Relaxed structures from a DFT study of these cases:
- N on O's site with added H near the interface of amorphous Al2O3 on bixbyite In2O3(001)
- N on O's site near the interface of amorphous Al2O3 on bixbyite In2O3(001)

They can include metastable forms and reference structures, such as a clean host or a free molecule. Learned potentials proposed many of the starting structures, and made any amorphous part.

A periodic cell (Al44In48NO137, charge -1), relaxed in r2SCAN:
230
Lattice="10.1571 0 0 0 10.1571 0 0 0 26.5713" pbc="T T T"
O 6.554 3.991 0.135
O 1.951 4.519 0.181
O 3.865 9.402 0.328
In 2.641 7.705 0.912
In 0.089 4.926 1.018
In 7.876 2.651 1.14
In 7.582 7.697 1.129
In 0.2 9.779 1.066
In 2.705 2.791 1.172
In 5.286 5.379 1.165
In 5.261 0.521 1.25
O 9.304 1.196 2.098
O 1.175 6.396 2.123
O 6.297 9.054 2.122
O 4.19 3.994 2.22
O 3.98 6.748 2.289
O 1.708 9.114 2.403
O 3.639 1.31 2.525
O 8.753 4.111 2.474
O 6.747 6.279 2.489
O 9.056 8.61 2.458
O 6.487 1.694 2.627
O 1.368 3.598 2.634
In 7.815 0.082 3.321
In 2.641 5.209 3.295
In 0.471 7.722 3.641
In 5.496 7.711 3.64
In 4.899 2.647 3.75
In 9.977 2.653 3.668
In 2.648 0.126 3.97
In 7.775 5.196 4.033
O 3.991 8.691 4.732
O 1.341 1.683 4.819
O 6.43 3.65 4.816
O 9.09 6.781 4.789
O 6.774 9.155 4.839
O 8.733 1.245 4.86
O 3.643 4.114 4.895
O 1.72 6.326 4.866
O 9.198 4.007 5.248
O 6.307 6.41 5.217
O 1.237 9.086 5.196
O 4.084 1.305 5.263
In 0.144 0.475 6.217
In 2.679 2.683 6.221
In 7.768 2.675 6.224
In 5.212 4.875 6.232
In 0.144 5.562 6.218
In 2.661 7.755 6.205
In 7.742 7.754 6.201
In 5.221 9.942 6.194
O 6.326 1.344 7.174
O 1.262 4.029 7.199
O 4.092 6.422 7.185
O 9.17 9.1 7.165
O 8.719 6.341 7.543
O 3.632 9.189 7.523
O 1.709 1.264 7.568
O 9.11 1.712 7.635
O 6.797 4.113 7.552
O 1.326 6.796 7.634
O 6.401 8.734 7.609
O 4.021 3.647 7.663
In 7.74 0.152 8.402
In 2.68 5.23 8.434
In 4.855 7.782 8.747
In 0.492 2.691 8.762
In 5.577 2.703 8.784
In 9.937 7.768 8.76
In 2.678 0.159 9.096
In 7.759 5.244 9.101
O 6.412 6.831 9.825
O 6.801 1.286 9.944
O 4.015 1.732 9.912
O 9.114 3.657 9.87
O 1.325 8.751 9.855
O 8.707 9.201 9.928
O 1.706 4.121 9.978
O 3.635 6.373 9.96
O 1.251 1.359 10.34
O 6.368 4.067 10.31
O 9.189 6.427 10.323
O 4.087 9.152 10.297
In 5.193 0.537 11.328
In 2.681 2.688 11.34
In 7.798 2.724 11.301
In 0.133 4.872 11.312
In 5.271 5.637 11.32
In 2.682 7.813 11.284
In 7.697 7.791 11.305
In 0.106 9.992 11.283
O 4.139 4.055 12.159
O 6.266 9.152 12.246
O 1.23 6.428 12.32
O 9.21 1.376 12.39
O 6.434 1.831 12.641
O 6.843 6.334 12.584
O 9.092 8.758 12.627
O 1.654 9.18 12.603
O 8.781 4.109 12.676
O 4.04 6.915 12.694
O 3.627 1.332 12.804
O 1.372 3.651 12.761
In 7.693 0.143 13.408
In 2.741 5.296 13.377
In 4.933 2.778 13.841
In 0.378 7.718 13.793
In 10.037 2.752 13.986
In 5.331 7.903 14.142
In 7.874 5.347 14.16
In 2.572 10.155 14.204
O 3.843 4.295 14.811
O 8.922 6.995 14.925
O 7.02 9.02 14.87
O 6.752 3.618 15.082
O 8.74 1.201 15.2
O 5.763 1.323 15.227
O 1.236 1.461 15.179
O 6.076 6.192 15.234
O 2.114 6.34 15.2
N 3.958 9.092 15.316
O 9.413 4.231 15.383
O 1 8.953 15.384
Al 7.261 2.033 15.788
Al 8.018 8.139 15.947
Al 0.013 0.22 16.122
Al 4.674 0.355 16.23
Al 6.02 4.783 16.238
Al 3.121 5.03 16.284
O 1.666 3.99 16.495
Al 1.826 7.487 16.581
Al 0.126 4.889 16.767
O 3.586 1.637 16.868
Al 1.913 2.214 16.861
O 9.124 9.122 16.955
O 4.645 4.204 17.15
O 0.259 6.616 17.244
O 7.022 7.659 17.32
O 7.478 4.931 17.356
O 3.08 6.336 17.543
O 0.602 1.155 17.569
O 7.375 2.122 17.557
O 5.697 10.042 17.556
O 1.495 8.671 17.938
Al 9.912 8.146 18.317
Al 4.085 3.092 18.437
Al 8.036 3.559 18.392
O 9.788 4.066 18.393
Al 7.461 6.358 18.37
Al 5.874 8.479 18.451
O 2.317 2.884 18.628
Al 6.584 0.885 18.732
O 4.216 8.238 18.986
Al 3.833 6.394 19.241
O 5.937 6.483 19.21
Al 0.751 0.754 19.302
Al 2.6 8.784 19.282
O 5.046 1.841 19.422
O 8.777 6.983 19.405
Al 1.033 3.65 19.535
O 4.193 4.521 19.645
O 6.875 9.409 19.566
O 9.783 9.521 19.64
O 6.943 3.917 19.7
O 2.446 0.306 19.79
O 7.721 1.44 20.067
O 2.149 7.284 20.073
O 0.228 2.204 20.224
Al 5.884 5.237 20.547
O 1.805 4.752 20.684
Al 8.249 9.85 20.658
Al 3.943 1.022 20.773
Al 6.469 2.557 20.895
O 4.338 6.311 21.159
Al 8.479 6.817 21.208
Al 3.6 4.226 21.448
Al 1.531 6.362 21.42
O 3.083 2.423 21.54
Al 9.278 2.276 21.648
O 5.549 1.197 21.748
O 7.225 5.717 21.662
O 5.427 3.919 21.76
O 7.86 8.396 21.795
O 3.738 9.469 21.765
O 9.978 6.177 21.933
O 9.148 0.535 22.055
O 7.757 2.979 22.088
Al 4 7.704 22.18
O 0.208 3.381 22.589
O 2.352 7.305 22.731
Al 1.906 2.799 22.924
O 1.477 0.921 22.955
Al 6.885 4.233 23.05
O 2.836 4.439 23.093
Al 2.93 10.123 23.183
Al 9.939 4.978 23.344
Al 6.92 8.296 23.339
Al 10.154 0.038 23.408
Al 5.712 1.171 23.485
O 5.203 7.735 23.495
O 0.103 8.523 23.929
O 6.878 10.006 23.998
O 4.091 0.882 24.128
O 8.406 4.693 24.102
O 6.09 5.378 24.145
O 6.148 2.717 24.163
O 7.934 7.368 24.417
O 0.873 5.831 24.477
Al 1.741 7.621 24.465
O 2.501 9.271 24.614
O 1.699 2.984 24.7
O 9.477 0.995 24.799
Al 4.843 6.361 24.891
Al 2.423 4.763 25.009
Al 7.481 5.779 25.229
O 3.137 6.758 25.33
Al 7.906 0.315 25.39
Al 9.44 7.745 25.38
Al 0.455 2.165 25.608
Al 5.325 3.212 25.631
O 4.215 4.593 25.583
Al 3.21 0.402 25.737
O 6.046 6.735 26.269
O 0.873 8.018 26.298
O 8.601 9.108 26.311
O 4.228 1.945 26.433
O 6.923 1.148 26.523
O 8.793 6.304 26.506
O 1.577 1.07 26.556
O 9.58 3.165 26.561

A periodic cell (Al44In48NO137, net moment 1 μB), relaxed in r2SCAN:
230
Lattice="10.1571 0 0 0 10.1571 0 0 0 26.5713" pbc="T T T"
O 6.497 4.044 0.124
O 1.962 4.53 0.259
O 3.882 9.482 0.349
In 2.678 7.777 0.949
In 7.878 2.704 1.118
In 0.088 4.972 1.076
In 7.602 7.764 1.142
In 0.213 9.84 1.064
In 2.707 2.803 1.23
In 5.291 0.583 1.251
In 5.344 5.443 1.253
O 9.316 1.25 2.091
O 1.2 6.447 2.137
O 6.31 9.106 2.134
O 4.202 4.043 2.229
O 4.006 6.802 2.333
O 1.721 9.177 2.409
O 3.661 1.349 2.544
O 8.742 4.145 2.48
O 6.792 6.347 2.522
O 9.075 8.668 2.467
O 6.505 1.751 2.625
O 1.37 3.645 2.676
In 7.827 0.13 3.323
In 2.656 5.254 3.314
In 0.481 7.77 3.649
In 9.978 2.682 3.679
In 5.519 7.768 3.668
In 4.916 2.686 3.764
In 2.663 0.162 3.988
In 7.791 5.232 4.057
O 1.349 1.71 4.828
O 6.443 3.686 4.826
O 9.106 6.816 4.798
O 4.002 8.731 4.753
O 8.743 1.277 4.866
O 3.656 4.146 4.905
O 1.73 6.363 4.877
O 6.791 9.197 4.853
O 6.319 6.444 5.234
O 1.25 9.117 5.206
O 4.099 1.34 5.276
O 9.207 4.037 5.257
In 0.154 0.501 6.221
In 2.685 2.71 6.224
In 7.778 2.7 6.229
In 5.221 4.905 6.24
In 0.158 5.59 6.218
In 2.672 7.783 6.213
In 7.754 7.784 6.209
In 5.228 9.97 6.207
O 6.338 1.366 7.179
O 1.266 4.051 7.203
O 4.098 6.446 7.189
O 9.184 9.123 7.171
O 8.73 6.362 7.549
O 3.642 9.211 7.539
O 1.718 1.284 7.578
O 9.116 1.732 7.64
O 6.8 4.128 7.557
O 1.337 6.82 7.641
O 6.41 8.754 7.622
O 4.025 3.668 7.671
In 7.753 0.169 8.4
In 2.681 5.247 8.428
In 4.862 7.797 8.749
In 0.5 2.705 8.763
In 5.573 2.706 8.774
In 9.949 7.785 8.756
In 2.678 0.168 9.103
In 7.773 5.246 9.091
O 6.416 6.824 9.83
O 6.795 1.284 9.944
O 4.018 1.735 9.92
O 9.117 3.663 9.871
O 1.33 8.757 9.876
O 8.72 9.213 9.927
O 1.714 4.134 9.983
O 3.632 6.385 9.95
O 6.372 4.063 10.304
O 9.196 6.434 10.328
O 4.086 9.153 10.316
O 1.252 1.367 10.351
In 5.196 0.534 11.323
In 2.683 2.691 11.336
In 7.786 2.712 11.285
In 0.138 4.879 11.307
In 5.247 5.604 11.271
In 2.679 7.816 11.294
In 7.725 7.79 11.273
In 0.113 9.997 11.29
O 4.145 4.032 12.168
O 6.287 9.134 12.22
O 1.232 6.428 12.346
O 9.185 1.37 12.38
O 6.427 1.811 12.646
O 8.755 4.115 12.647
O 6.806 6.36 12.605
O 9.094 8.761 12.631
O 1.658 9.193 12.638
O 4.029 6.854 12.657
O 3.626 1.326 12.822
O 1.357 3.646 12.755
In 7.684 0.126 13.423
In 2.736 5.27 13.382
In 0.396 7.746 13.798
In 4.929 2.745 13.861
In 9.996 2.725 13.931
In 5.534 7.717 13.92
In 2.553 0.082 14.23
In 7.88 5.307 14.158
O 3.816 4.249 14.818
O 8.933 6.976 14.886
O 7.017 8.951 14.864
N 4.184 9.078 14.961
O 1.1 1.412 15.098
O 6.717 3.555 15.099
O 8.698 1.132 15.207
O 5.788 1.226 15.219
O 9.341 4.16 15.349
O 6.127 6.133 15.257
O 2.167 6.314 15.253
O 1.109 8.901 15.452
Al 7.253 1.984 15.796
Al 8.013 8.076 15.958
Al 10.152 0.177 16.107
Al 4.744 0.218 16.196
Al 6.038 4.733 16.268
Al 3.063 4.946 16.291
O 3.379 1.274 16.423
O 1.597 3.896 16.428
Al 0.044 4.781 16.739
Al 1.665 7.309 16.678
Al 1.903 2.128 16.77
O 9.143 9.07 16.939
O 4.631 4.116 17.134
O 0.111 6.512 17.213
O 7.473 4.877 17.401
O 7.069 7.611 17.366
O 0.618 1.097 17.548
O 7.307 2.058 17.566
O 5.593 9.908 17.63
O 2.854 6.137 17.651
O 1.465 8.516 18.032
O 9.761 3.949 18.34
Al 8 3.472 18.426
Al 7.595 6.324 18.408
Al 9.867 8.147 18.379
O 2.424 2.814 18.508
Al 4.156 3.202 18.56
Al 5.866 8.303 18.596
Al 6.527 0.82 18.748
O 4.148 8.015 18.99
Al 0.758 0.722 19.287
O 5.014 1.828 19.396
Al 1.081 3.611 19.395
Al 3.385 6.243 19.401
O 6.206 6.594 19.401
Al 2.599 8.729 19.364
O 8.902 6.96 19.462
O 6.833 9.405 19.627
O 9.749 9.544 19.629
O 6.931 3.915 19.73
O 4.28 4.572 19.664
O 2.459 0.282 19.774
O 7.723 1.455 20.055
O 0.295 2.201 20.192
O 1.879 4.877 20.313
O 2.11 7.329 20.304
Al 5.942 5.317 20.602
Al 8.246 9.838 20.682
Al 3.937 1.028 20.782
Al 6.487 2.577 20.926
O 4.297 6.281 21.219
Al 8.568 6.789 21.266
Al 3.682 4.255 21.429
O 3.103 2.487 21.527
Al 9.265 2.277 21.584
O 5.542 1.231 21.744
O 7.308 5.684 21.742
Al 1.663 6.184 21.653
O 5.446 3.954 21.796
O 7.91 8.376 21.817
O 3.743 9.508 21.779
O 9.171 0.547 22.037
O 10.053 6.128 22.015
O 7.76 2.96 22.115
Al 3.997 7.734 22.203
O 0.156 3.4 22.522
O 2.518 4.688 22.74
Al 1.837 2.866 22.832
O 2.404 7.369 22.868
O 1.496 0.982 22.95
Al 6.936 4.248 23.091
Al 2.94 0.007 23.209
Al 0.013 0.085 23.412
Al 9.954 4.966 23.414
Al 6.951 8.301 23.355
Al 5.74 1.196 23.488
O 5.225 7.754 23.499
O 0.114 8.579 23.96
O 6.91 10.03 23.989
O 4.117 0.929 24.131
O 6.169 2.742 24.171
O 8.431 4.677 24.179
O 6.123 5.404 24.174
O 7.954 7.378 24.447
Al 1.76 7.718 24.547
O 1.674 3.149 24.613
O 0.854 5.886 24.57
O 2.497 9.366 24.665
O 9.502 1.064 24.793
Al 4.837 6.376 24.896
Al 2.339 4.877 25.137
O 4.123 4.602 25.332
Al 7.49 5.797 25.275
Al 7.934 0.362 25.383
O 3.141 6.827 25.447
Al 9.454 7.775 25.399
Al 0.479 2.26 25.583
Al 5.281 3.284 25.584
Al 3.238 0.485 25.756
O 6.027 6.75 26.294
O 0.883 8.083 26.329
O 8.617 9.155 26.311
O 4.232 2.021 26.438
O 1.603 1.18 26.537
O 6.95 1.185 26.522
O 9.597 3.236 26.56
O 8.796 6.346 26.551

A periodic cell (Al44In48NO137, net moment 1 μB), relaxed in r2SCAN:
230
Lattice="10.1571 0 0 0 10.1571 0 0 0 26.5713" pbc="T T T"
O 9.606 3.182 0
O 6.574 4.022 0.138
O 1.975 4.535 0.204
O 3.883 9.425 0.337
In 2.659 7.732 0.924
In 0.108 4.946 1.032
In 7.894 2.678 1.149
In 7.599 7.725 1.141
In 0.217 9.807 1.078
In 2.722 2.807 1.187
In 5.307 5.402 1.185
In 5.279 0.547 1.257
O 9.319 1.221 2.112
O 1.189 6.42 2.135
O 6.311 9.08 2.133
O 4.205 4.017 2.232
O 3.993 6.772 2.304
O 1.721 9.139 2.416
O 3.652 1.33 2.536
O 8.766 4.136 2.484
O 6.761 6.309 2.505
O 9.068 8.638 2.47
O 6.5 1.721 2.636
O 1.382 3.619 2.65
In 7.825 0.108 3.329
In 2.65 5.234 3.302
In 0.479 7.746 3.647
In 5.502 7.739 3.647
In 9.984 2.68 3.676
In 4.908 2.669 3.758
In 2.652 0.152 3.979
In 7.781 5.221 4.041
O 3.996 8.716 4.75
O 1.342 1.706 4.834
O 6.432 3.678 4.827
O 9.095 6.809 4.803
O 8.736 1.271 4.873
O 3.646 4.14 4.907
O 1.726 6.351 4.881
O 6.779 9.185 4.853
O 6.308 6.438 5.23
O 1.238 9.113 5.21
O 4.083 1.333 5.278
O 9.199 4.033 5.261
In 0.142 0.5 6.222
In 2.673 2.712 6.223
In 7.766 2.7 6.225
In 5.207 4.905 6.232
In 0.143 5.592 6.221
In 2.66 7.784 6.212
In 7.741 7.781 6.204
In 5.218 9.965 6.198
O 6.321 1.368 7.183
O 1.256 4.06 7.208
O 4.09 6.449 7.203
O 9.168 9.128 7.181
O 3.627 9.218 7.545
O 1.7 1.297 7.588
O 9.099 1.737 7.649
O 6.784 4.134 7.561
O 8.716 6.371 7.56
O 6.398 8.755 7.624
O 4.007 3.673 7.677
O 1.321 6.833 7.652
In 7.736 0.175 8.402
In 2.67 5.264 8.431
In 0.476 2.725 8.761
In 5.557 2.72 8.77
In 4.849 7.811 8.753
In 9.93 7.802 8.764
In 2.663 0.188 9.105
In 7.741 5.27 9.094
O 6.774 1.301 9.945
O 3.999 1.763 9.95
O 9.093 3.689 9.874
O 6.399 6.853 9.857
O 1.307 8.787 9.891
O 8.696 9.232 9.948
O 1.69 4.164 9.981
O 3.616 6.409 9.976
O 6.336 4.089 10.31
O 9.162 6.464 10.34
O 4.075 9.182 10.316
O 1.237 1.395 10.363
In 5.189 0.556 11.32
In 2.656 2.736 11.331
In 7.752 2.738 11.281
In 0.109 4.919 11.297
In 5.228 5.641 11.292
In 7.709 7.815 11.312
In 2.667 7.859 11.301
In 0.097 10.028 11.303
O 4.112 4.074 12.194
O 1.216 6.478 12.327
O 6.238 9.151 12.256
O 9.146 1.407 12.377
O 6.389 1.84 12.65
O 8.696 4.172 12.639
O 6.756 6.401 12.641
O 1.311 3.688 12.737
O 3.994 6.912 12.711
O 9.101 8.806 12.658
O 1.7 9.258 12.665
O 3.606 1.362 12.872
In 7.646 0.136 13.428
In 2.677 5.309 13.383
In 0.444 7.782 13.84
In 4.907 2.805 13.879
In 9.898 2.815 13.903
In 5.457 7.719 14.008
In 7.835 5.349 14.184
In 2.457 0.301 14.254
O 3.688 4.26 14.833
O 8.92 7.043 14.808
O 6.926 8.952 14.886
O 0.99 1.616 15.123
O 6.652 3.538 15.11
O 8.616 1.15 15.187
O 5.682 1.195 15.204
O 2.033 6.418 15.244
O 6.059 6.09 15.279
O 9.308 4.231 15.352
O 1.182 9.13 15.368
N 3.904 8.739 15.516
Al 7.152 1.951 15.801
Al 8.049 8.116 15.926
Al 10.109 0.305 16.092
Al 4.661 0.189 16.217
O 3.242 1.243 16.256
Al 6.018 4.708 16.335
Al 3.031 5.012 16.306
Al 2.425 7.765 16.386
O 1.54 4.052 16.562
Al 1.846 2.237 16.783
Al 10.072 4.85 16.807
O 9.194 9.126 16.853
O 4.592 4.031 17.131
O 7.106 7.645 17.308
O 7.454 4.809 17.408
O 9.621 6.472 17.378
O 3.237 6.34 17.49
O 0.602 1.155 17.552
O 7.29 2.042 17.556
O 5.621 9.945 17.589
O 1.536 8.436 17.855
Al 7.821 6.349 18.268
Al 9.906 8.116 18.27
O 9.747 3.929 18.419
O 2.41 2.817 18.528
Al 7.983 3.434 18.457
Al 5.963 8.312 18.53
Al 4.145 3.214 18.613
Al 6.527 0.825 18.745
O 4.242 8.186 18.988
O 6.197 6.503 19.211
Al 0.765 0.742 19.285
Al 3.806 6.409 19.296
Al 2.598 8.722 19.25
O 4.983 1.797 19.38
Al 1.077 3.594 19.487
O 8.852 7.102 19.564
O 6.889 9.4 19.577
O 9.809 9.532 19.568
O 2.453 0.249 19.724
O 6.884 3.871 19.728
O 4.211 4.604 19.684
O 7.723 1.451 20.031
O 2.194 7.223 20.071
O 0.305 2.174 20.24
O 1.822 4.723 20.62
Al 5.991 5.31 20.559
Al 8.284 9.833 20.643
Al 3.95 0.992 20.769
Al 6.518 2.561 20.947
O 4.453 6.394 21.139
Al 8.523 6.847 21.288
Al 1.56 6.312 21.44
O 3.11 2.426 21.513
Al 3.667 4.214 21.49
O 5.565 1.213 21.742
Al 9.337 2.28 21.664
O 7.307 5.693 21.721
O 5.463 3.953 21.775
O 7.871 8.425 21.841
O 3.745 9.494 21.763
O 9.193 0.532 22.026
O 10.027 6.173 21.988
O 7.807 2.971 22.113
Al 4.04 7.731 22.196
O 0.239 3.396 22.595
O 2.392 7.301 22.725
Al 1.927 2.812 22.923
O 1.498 0.941 22.954
Al 6.934 4.257 23.073
O 2.837 4.468 23.06
Al 2.948 10.143 23.192
Al 0.018 0.046 23.409
Al 9.969 4.981 23.384
Al 6.939 8.325 23.378
Al 5.73 1.192 23.491
O 5.223 7.766 23.524
O 0.131 8.534 23.934
O 6.896 10.038 24.015
O 4.106 0.913 24.126
O 8.44 4.695 24.145
O 6.169 2.739 24.165
O 6.122 5.401 24.161
O 7.958 7.385 24.441
O 0.909 5.841 24.505
Al 1.768 7.631 24.468
O 2.529 9.283 24.615
O 1.726 3.015 24.699
O 9.5 1.021 24.787
Al 4.868 6.379 24.907
Al 2.443 4.791 25.04
Al 7.504 5.793 25.259
O 3.16 6.775 25.344
Al 7.931 0.35 25.4
Al 9.464 7.771 25.398
Al 0.48 2.189 25.608
Al 5.348 3.232 25.636
O 4.231 4.606 25.568
Al 3.23 0.422 25.745
O 6.064 6.754 26.289
O 0.896 8.046 26.308
O 8.625 9.141 26.32
O 4.248 1.966 26.439
O 6.944 1.18 26.531
O 8.817 6.33 26.529
O 1.597 1.091 26.555

A periodic cell (Al44In48NO137, charge +1), relaxed in r2SCAN:
230
Lattice="10.1571 0 0 0 10.1571 0 0 0 26.5713" pbc="T T T"
O 6.505 4.038 0.133
O 1.991 4.537 0.3
O 3.893 9.483 0.352
In 2.687 7.786 0.949
In 7.894 2.705 1.11
In 0.094 4.969 1.08
In 7.609 7.768 1.133
In 0.223 9.849 1.064
In 5.304 0.589 1.244
In 2.713 2.789 1.24
In 5.351 5.442 1.25
O 9.32 1.255 2.096
O 1.195 6.45 2.144
O 6.314 9.109 2.129
O 4.205 4.047 2.234
O 4.006 6.803 2.331
O 1.719 9.18 2.414
O 3.664 1.344 2.548
O 8.742 4.15 2.477
O 6.791 6.357 2.521
O 9.072 8.675 2.466
O 6.507 1.757 2.624
O 1.371 3.638 2.685
In 7.822 0.134 3.317
In 2.648 5.259 3.307
In 0.468 7.773 3.644
In 9.965 2.692 3.679
In 5.505 7.779 3.656
In 4.909 2.687 3.759
In 2.646 0.171 3.987
In 7.776 5.24 4.049
O 1.325 1.714 4.835
O 6.421 3.7 4.826
O 9.085 6.829 4.806
O 3.984 8.737 4.759
O 8.721 1.286 4.869
O 3.636 4.154 4.906
O 1.711 6.366 4.885
O 6.771 9.212 4.854
O 6.293 6.456 5.233
O 1.224 9.125 5.208
O 4.072 1.354 5.282
O 9.182 4.047 5.261
In 0.121 0.506 6.213
In 2.653 2.726 6.214
In 7.746 2.712 6.217
In 5.188 4.923 6.226
In 0.126 5.609 6.215
In 2.639 7.797 6.208
In 7.724 7.795 6.201
In 5.196 9.977 6.196
O 6.299 1.378 7.177
O 1.23 4.071 7.202
O 4.065 6.459 7.201
O 9.151 9.134 7.185
O 1.671 1.306 7.584
O 9.069 1.74 7.64
O 6.756 4.14 7.557
O 8.691 6.377 7.563
O 6.37 8.761 7.624
O 3.599 9.226 7.551
O 3.977 3.688 7.674
O 1.298 6.848 7.658
In 7.709 0.179 8.383
In 2.641 5.273 8.417
In 0.442 2.73 8.737
In 5.523 2.722 8.749
In 4.816 7.815 8.742
In 9.895 7.797 8.765
In 2.614 0.183 9.096
In 7.706 5.271 9.086
O 6.74 1.294 9.935
O 3.965 1.753 9.921
O 9.055 3.681 9.862
O 6.355 6.848 9.856
O 1.262 8.783 9.923
O 8.641 9.224 9.942
O 1.651 4.171 9.97
O 3.579 6.41 9.974
O 6.295 4.086 10.304
O 4.016 9.172 10.324
O 1.185 1.395 10.357
O 9.122 6.462 10.353
In 5.16 0.537 11.279
In 2.623 2.746 11.281
In 7.703 2.732 11.257
In 0.07 4.9 11.276
In 5.178 5.638 11.279
In 2.631 7.847 11.301
In 7.645 7.804 11.305
In 0.013 10.038 11.274
O 4.067 4.073 12.174
O 1.204 6.44 12.316
O 6.173 9.134 12.262
O 9.08 1.389 12.394
O 6.347 1.816 12.637
O 8.649 4.162 12.607
O 9.026 8.796 12.646
O 1.276 3.647 12.74
O 6.696 6.385 12.652
O 3.932 6.903 12.729
O 1.539 9.273 12.714
O 3.561 1.353 12.791
In 7.571 0.116 13.426
In 2.654 5.27 13.413
In 0.399 7.75 13.736
In 4.871 2.772 13.822
In 9.839 2.803 13.861
In 5.414 7.686 14.041
In 2.383 0.415 14.173
In 7.787 5.317 14.158
O 3.642 4.117 14.814
O 8.969 6.983 14.757
O 6.947 8.904 14.887
O 0.804 1.412 15.115
O 6.563 3.517 15.101
O 5.542 1.114 15.195
O 8.421 1.227 15.211
O 2.404 8.75 15.182
O 9.263 4.202 15.303
O 6.087 6.093 15.324
O 2.064 6.184 15.346
N 3.908 8.533 15.61
Al 6.943 1.942 15.822
Al 8.107 8.067 15.882
Al 4.579 0.059 16.244
Al 9.758 0.579 16.209
O 3.144 1.113 16.21
Al 2.984 4.801 16.313
Al 6.003 4.696 16.352
O 1.471 3.857 16.494
Al 2.564 7.462 16.545
O 9.437 9.066 16.582
Al 10.066 4.792 16.742
Al 1.829 2.116 16.828
O 4.593 3.932 17.107
O 9.653 6.43 17.317
O 7.443 4.793 17.402
O 7.261 7.703 17.359
O 0.489 1.196 17.608
O 7.22 1.992 17.562
O 3.078 6.049 17.616
O 5.564 9.868 17.617
O 1.608 8.324 17.86
O 9.706 3.876 18.335
Al 7.92 6.328 18.274
Al 9.995 8.041 18.251
Al 7.953 3.4 18.428
O 2.431 2.743 18.488
Al 4.162 3.144 18.61
Al 5.962 8.193 18.576
Al 6.477 0.757 18.771
O 4.212 7.952 18.941
Al 0.76 0.718 19.324
O 6.389 6.498 19.26
Al 2.649 8.676 19.292
O 4.969 1.729 19.377
Al 1.059 3.6 19.357
Al 3.433 6.183 19.423
O 9.779 9.512 19.468
O 9.01 7.038 19.558
O 6.839 9.352 19.616
O 2.457 0.222 19.705
O 6.909 3.824 19.739
O 4.297 4.51 19.688
O 7.731 1.399 20.024
O 0.34 2.198 20.22
O 1.837 4.93 20.161
O 2.18 7.327 20.288
Al 6.055 5.308 20.544
Al 8.291 9.778 20.624
Al 3.971 0.976 20.789
Al 6.563 2.53 20.965
O 4.414 6.292 21.155
Al 8.63 6.793 21.285
O 3.159 2.452 21.517
Al 3.813 4.192 21.46
Al 9.342 2.255 21.626
Al 1.691 6.149 21.609
O 5.58 1.211 21.747
O 7.383 5.654 21.721
O 5.536 3.942 21.814
O 7.938 8.375 21.823
O 3.764 9.502 21.759
O 9.262 0.496 21.967
O 10.106 6.116 22.04
O 7.827 2.916 22.14
Al 4.041 7.715 22.169
O 0.205 3.393 22.546
O 2.554 4.672 22.615
Al 1.891 2.867 22.825
O 2.458 7.328 22.844
O 1.537 0.981 22.952
Al 6.991 4.247 23.09
Al 2.977 10.152 23.205
Al 0.055 0.062 23.396
Al 10.004 4.962 23.43
Al 6.98 8.307 23.353
Al 5.77 1.19 23.496
O 5.253 7.755 23.484
O 0.155 8.559 23.949
O 6.944 10.033 23.986
O 4.146 0.922 24.128
O 6.201 2.737 24.174
O 8.473 4.68 24.184
O 6.164 5.409 24.163
O 7.984 7.389 24.448
Al 1.799 7.694 24.523
O 1.729 3.172 24.609
O 0.917 5.871 24.574
O 2.532 9.345 24.652
O 9.531 1.067 24.755
Al 4.871 6.378 24.884
Al 2.376 4.892 25.2
O 4.152 4.6 25.311
Al 7.523 5.808 25.268
Al 7.966 0.373 25.374
Al 9.485 7.788 25.403
O 3.173 6.817 25.454
Al 0.51 2.266 25.556
Al 5.303 3.276 25.584
Al 3.254 0.478 25.75
O 6.052 6.748 26.291
O 0.909 8.086 26.328
O 8.648 9.168 26.308
O 4.245 2.019 26.437
O 1.619 1.178 26.519
O 6.973 1.185 26.517
O 8.822 6.353 26.55
O 9.628 3.229 26.552
